Relaxed surfaces of ScCo2Si2 (I4/mmm)

Miller indices refer to the conventional cell with roughly a = 3.7 Å, c = 9.5 Å. A slab's termination, or an adsorbate's site, needn't be the most stable one. Unless it was free, the lattice is the bulk crystal's, which may come from another functional.

A (103) slab (8 Co, 4 Sc and 8 Si atoms), relaxed in RPBE:
20
Lattice="3.7977 0 0 -1.8988 7.4758 0 0 0 23.5076" pbc="T T F"
Co 1.899 1.587 7.634
Si 0 6.801 7.748
Si 0 2.48 8.249
Sc 1.899 4.725 8.278
Co 0 0.147 8.681
Co 0 6.16 9.946
Si 0 3.9 10.21
Sc 1.899 1.699 10.45
Si 1.899 6.942 10.846
Co 1.899 4.695 11.132
Co 0 3.263 12.375
Si 0 1.016 12.662
Sc 0 6.26 13.058
Si 1.899 4.058 13.298
Co 1.899 1.799 13.562
Co 0 0.335 14.827
Sc 0 3.234 15.23
Si 1.899 5.478 15.259
Si 1.899 1.158 15.76
Co 0 6.371 15.874

A (103) slab with Cl added as an adsorbate (1 Cl, 16 Co, 8 Sc and 16 Si atoms), relaxed in RPBE with the first 20 atoms held:
41
Lattice="7.5953 0 0 -1.8988 7.4758 0 0 0 23.5076" pbc="T T F"
Co 1.899 1.587 6.384
Co 5.696 1.587 6.384
Si 0 6.801 6.498
Si 3.798 6.801 6.498
Si 0 2.48 6.999
Si 3.798 2.48 6.999
Sc 1.899 4.725 7.028
Sc 5.696 4.725 7.028
Co 0 0.147 7.431
Co 3.798 0.147 7.431
Co 0 6.16 8.696
Co 3.798 6.16 8.696
Si 0 3.9 8.96
Si 3.798 3.9 8.96
Sc 1.899 1.699 9.2
Sc 5.696 1.699 9.2
Si 1.899 6.942 9.596
Si 5.696 6.942 9.596
Co 1.899 4.695 9.882
Co 5.696 4.695 9.882
Co 0.003 3.266 11.129
Co 3.797 3.27 11.135
Si -0.008 1.024 11.404
Si 3.806 1.022 11.409
Sc 0.008 6.263 11.778
Sc 3.789 6.261 11.793
Si 5.701 4.056 12.048
Si 1.896 4.057 12.052
Co 1.9 1.8 12.309
Co 5.696 1.814 12.355
Co 3.778 0.332 13.568
Co 0.024 0.363 13.563
Si 5.713 5.553 13.922
Sc -0.028 3.271 14.028
Sc 3.828 3.281 14.031
Si 1.884 5.475 14
Si 5.695 1.026 14.458
Si 1.905 1.182 14.515
Co 3.799 6.31 14.624
Co 0.002 6.393 14.626
Cl 5.691 2.786 16.06

A (103) slab with Cl added as an adsorbate (1 Cl, 16 Co, 8 Sc and 16 Si atoms), relaxed in RPBE with the first 20 atoms held:
41
Lattice="7.5953 0 0 -1.8988 7.4758 0 0 0 23.5076" pbc="T T F"
Co 1.899 1.587 6.384
Co 5.696 1.587 6.384
Si 0 6.801 6.498
Si 3.798 6.801 6.498
Si 0 2.48 6.999
Si 3.798 2.48 6.999
Sc 1.899 4.725 7.028
Sc 5.696 4.725 7.028
Co 0 0.147 7.431
Co 3.798 0.147 7.431
Co 0 6.16 8.696
Co 3.798 6.16 8.696
Si 0 3.9 8.96
Si 3.798 3.9 8.96
Sc 1.899 1.699 9.2
Sc 5.696 1.699 9.2
Si 1.899 6.942 9.596
Si 5.696 6.942 9.596
Co 1.899 4.695 9.882
Co 5.696 4.695 9.882
Co -0.001 3.248 11.121
Co 3.799 3.278 11.139
Si 0.011 1.011 11.413
Si 3.787 1.028 11.416
Sc 0.003 6.262 11.746
Sc 3.795 6.273 11.771
Si 1.874 4.054 12.045
Si 5.721 4.055 12.046
Co 1.896 1.814 12.348
Co 5.701 1.804 12.32
Co 0.008 0.351 13.578
Co 3.788 0.35 13.58
Si 1.898 5.56 13.899
Si 5.699 5.562 13.901
Sc 3.788 3.241 13.969
Sc 0.008 3.281 14.159
Si 1.898 1.078 14.528
Si 5.696 1.14 14.507
Co 3.797 6.359 14.575
Co 0.002 6.253 14.811
Cl -0.002 4.526 16.37

A (103) slab with OH added as an adsorbate (16 Co, 1 H, 1 O, 8 Sc and 16 Si atoms), relaxed in RPBE with the first 20 atoms held:
42
Lattice="7.5953 0 0 -1.8988 7.4758 0 0 0 23.5076" pbc="T T F"
Co 1.899 1.587 6.384
Co 5.696 1.587 6.384
Si 0 6.801 6.498
Si 3.798 6.801 6.498
Si 0 2.48 6.999
Si 3.798 2.48 6.999
Sc 1.899 4.725 7.028
Sc 5.696 4.725 7.028
Co 0 0.147 7.431
Co 3.798 0.147 7.431
Co 0 6.16 8.696
Co 3.798 6.16 8.696
Si 0 3.9 8.96
Si 3.798 3.9 8.96
Sc 1.899 1.699 9.2
Sc 5.696 1.699 9.2
Si 1.899 6.942 9.596
Si 5.696 6.942 9.596
Co 1.899 4.695 9.882
Co 5.696 4.695 9.882
Co -0.001 3.268 11.133
Co 3.8 3.265 11.128
Si 0.005 1.019 11.411
Si 3.793 1.021 11.406
Sc -0.009 6.264 11.795
Sc 3.806 6.257 11.774
Si 1.902 4.057 12.048
Si 5.695 4.056 12.053
Co 1.898 1.809 12.342
Co 5.698 1.799 12.311
Co -0.022 0.333 13.574
Co 3.823 0.368 13.571
Si 1.911 5.552 13.942
Sc 0.042 3.276 14.012
Sc 3.76 3.269 14.008
Si 5.686 5.467 14.017
Si 1.896 1.057 14.468
Si 5.703 1.202 14.529
Co -0.001 6.33 14.631
Co 3.802 6.401 14.618
O 1.884 2.572 15.49
H 1.877 2.484 16.46

A (103) slab with OH added as an adsorbate (16 Co, 1 H, 1 O, 8 Sc and 16 Si atoms), relaxed in RPBE with the first 20 atoms held:
42
Lattice="7.5953 0 0 -1.8988 7.4758 0 0 0 23.5076" pbc="T T F"
Co 1.899 1.587 6.384
Co 5.696 1.587 6.384
Si 0 6.801 6.498
Si 3.798 6.801 6.498
Si 0 2.48 6.999
Si 3.798 2.48 6.999
Sc 1.899 4.725 7.028
Sc 5.696 4.725 7.028
Co 0 0.147 7.431
Co 3.798 0.147 7.431
Co 0 6.16 8.696
Co 3.798 6.16 8.696
Si 0 3.9 8.96
Si 3.798 3.9 8.96
Sc 1.899 1.699 9.2
Sc 5.696 1.699 9.2
Si 1.899 6.942 9.596
Si 5.696 6.942 9.596
Co 1.899 4.695 9.882
Co 5.696 4.695 9.882
Co 3.797 3.247 11.12
Co 0.002 3.272 11.133
Si -0.006 1.026 11.423
Si 3.804 1.009 11.417
Sc -0.007 6.264 11.743
Sc 3.803 6.262 11.757
Si 1.922 4.05 12.047
Si 5.676 4.047 12.045
Co 1.904 1.802 12.33
Co 5.692 1.805 12.343
Co -0.004 0.347 13.589
Co 3.795 0.357 13.585
Si 1.864 5.577 13.878
Si 5.73 5.56 13.885
Sc -0.012 3.235 13.968
Sc 3.807 3.327 14.222
Si 5.693 1.064 14.525
Si 1.898 1.173 14.535
Co 0 6.386 14.617
Co 3.799 6.197 14.776
O 3.754 4.519 15.935
H 2.951 4.509 16.482
